Relaxed structures from a DFT study of AlMe2Cl adsorbed on bare diamond(100), with symmetric dimers (2×1)

They can include metastable forms and reference structures, such as a clean host or a free molecule. Learned potentials proposed many of the starting structures, and made any amorphous part.

A slab (AlC130ClH22), relaxed in r2SCAN+rVV10 with the first 64 atoms held:
154
Lattice="10.0616 0 0 0 10.0616 0 0 0 28" pbc="T T F"
H 0.001 0.067 5
H 2.516 0.067 5
H 5.032 0.066 5
H 7.547 0.067 5
H 0.001 2.549 5.038
H 2.516 2.549 5.038
H 5.032 2.549 5.038
H 7.547 2.549 5.038
H 0 5.096 5.001
H 2.516 5.096 5.001
H 5.031 5.096 5.001
H 7.546 5.096 5.001
H 0 7.579 5.038
H 2.516 7.579 5.038
H 5.031 7.579 5.038
H 7.546 7.579 5.038
C 0.001 0.481 6.013
C 2.516 0.481 6.013
C 5.032 0.481 6.013
C 7.547 0.481 6.013
C 0.001 2.103 6.038
C 2.516 2.103 6.038
C 5.032 2.103 6.038
C 7.547 2.103 6.038
C 0.001 5.511 6.014
C 2.516 5.511 6.014
C 5.031 5.511 6.014
C 7.547 5.511 6.014
C 0 7.133 6.038
C 2.516 7.133 6.038
C 5.031 7.133 6.038
C 7.547 7.133 6.038
C 1.258 0.115 6.818
C 3.774 0.115 6.818
C 6.289 0.115 6.818
C 8.805 0.115 6.818
C 1.258 5.146 6.818
C 3.774 5.146 6.818
C 6.289 5.146 6.818
C 8.804 5.146 6.818
C 1.258 2.451 6.853
C 3.774 2.451 6.853
C 6.289 2.451 6.853
C 8.805 2.451 6.853
C 1.258 7.481 6.852
C 3.774 7.481 6.853
C 6.289 7.481 6.853
C 8.804 7.481 6.853
C 1.258 3.819 7.641
C 3.774 3.819 7.641
C 6.289 3.819 7.641
C 8.804 3.819 7.641
C 1.258 8.85 7.641
C 3.774 8.85 7.641
C 6.289 8.85 7.641
C 8.804 8.85 7.641
C 1.258 1.255 7.83
C 3.774 1.255 7.829
C 6.289 1.255 7.83
C 8.805 1.255 7.829
C 1.258 6.286 7.829
C 3.774 6.286 7.83
C 6.289 6.286 7.83
C 8.804 6.286 7.83
C 0.001 3.82 8.563
C 2.517 3.82 8.564
C 5.031 3.82 8.564
C 7.546 3.819 8.562
C 7.549 8.85 8.567
C 10.059 8.85 8.569
C 2.514 8.85 8.568
C 5.034 8.851 8.568
C 0.001 1.258 8.679
C 2.516 1.257 8.681
C 5.031 1.258 8.68
C 7.547 1.258 8.678
C 2.514 6.29 8.683
C 5.034 6.29 8.684
C 7.548 6.289 8.682
C 10.06 6.291 8.684
C 0.001 2.563 9.438
C 2.516 2.563 9.439
C 5.031 2.564 9.439
C 7.546 2.563 9.438
C 2.508 7.594 9.448
C 5.038 7.594 9.45
C 7.554 7.591 9.449
C 10.056 7.593 9.453
C 0.001 0.015 9.594
C 2.514 0.014 9.598
C 5.031 0.015 9.596
C 7.548 0.016 9.592
C 0.001 5.041 9.59
C 2.516 5.044 9.595
C 5.031 5.044 9.596
C 7.547 5.04 9.589
C 1.259 2.566 10.276
C 3.773 2.566 10.277
C 6.289 2.566 10.275
C 8.805 2.566 10.274
C 1.24 7.603 10.295
C 3.773 7.599 10.276
C 6.312 7.599 10.293
C 8.8 7.602 10.309
C 1.256 0.011 10.537
C 3.773 0.014 10.537
C 6.291 0.017 10.53
C 8.805 0.014 10.528
C 1.259 5.043 10.53
C 3.773 5.045 10.536
C 6.289 5.04 10.53
C 8.804 5.038 10.521
C 1.257 1.373 11.324
C 3.773 1.374 11.325
C 6.29 1.376 11.323
C 8.805 1.374 11.322
C 1.258 3.712 11.345
C 3.773 3.712 11.35
C 6.289 3.71 11.346
C 8.805 3.711 11.341
C 1.243 6.398 11.32
C 3.772 6.407 11.321
C 6.304 6.391 11.326
C 8.806 6.383 11.319
C 1.238 8.738 11.348
C 3.774 8.742 11.346
C 6.298 8.746 11.338
C 8.815 8.741 11.336
C 0 1.843 12.006
C 2.515 1.839 12.012
C 5.032 1.839 12.013
C 7.548 1.843 12.008
C 0 3.241 12.026
C 2.515 3.237 12.028
C 5.032 3.236 12.027
C 7.548 3.238 12.024
C 7.555 6.781 12.043
C 10.056 6.794 12.038
C 2.508 6.877 12.001
C 5.038 6.875 11.997
C 2.509 8.267 12.02
C 5.038 8.264 12.02
C 7.554 8.351 12.107
C 10.053 8.361 12.179
Cl 7.549 9.037 13.806
Al 10.033 8.76 14.169
H 1.523 0.739 14.411
H 9.932 1.232 14.714
C 0.582 0.417 14.869
H 9.388 6.37 14.901
H 1.004 6.714 15.287
C 10.06 7.15 15.272
H 0.762 0.338 15.945
H 9.79 7.35 16.313

The free adsorbate (AlC2ClH6), relaxed in r2SCAN+rVV10:
10
AlC2ClH6
Al -0.53 0.064 -0.259
C -0.052 -1.711 0.351
H -0.118 -2.437 -0.464
H -0.749 -2.056 1.12
H 0.955 -1.763 0.768
C 0.549 1.664 -0.088
H 1.22 1.623 0.773
H -0.059 2.567 -0.009
H 1.181 1.789 -0.973
Cl -2.399 0.26 -1.219
